Relaxed structures: Rb5NaSe3

In Rb5NaSe3, every Rb atom was replaced by K or Cs. Each began in the structure of Rb5NaSe3, and the atoms and the lattice relaxed within its symmetry.

K5NaSe3 (P-62m), unstable to distortion according to a learned potential, relaxed in PBE (VASP):
{"group": "P-62m", "cell": {"a": 9.012, "c": 4.825}, "sites": [["K", "2c", "1/3", "2/3", 0], ["K", "3g", 0, 0.2868, 0.5], ["Na", "1a", 0, 0, 0], ["Se", "3f", 0, 0.695, 0]]}

Cs5NaSe3 (P-62m), held on the lattice of Rb5NaSe3, relaxed in PBE (VASP):
{"group": "P-62m", "cell": {"a": 9.362, "c": 5.059}, "sites": [["Cs", "2c", "1/3", "2/3", 0], ["Cs", "3g", 0, 0.2968, 0.5], ["Na", "1a", 0, 0, 0], ["Se", "3f", 0, 0.7082, 0]]}
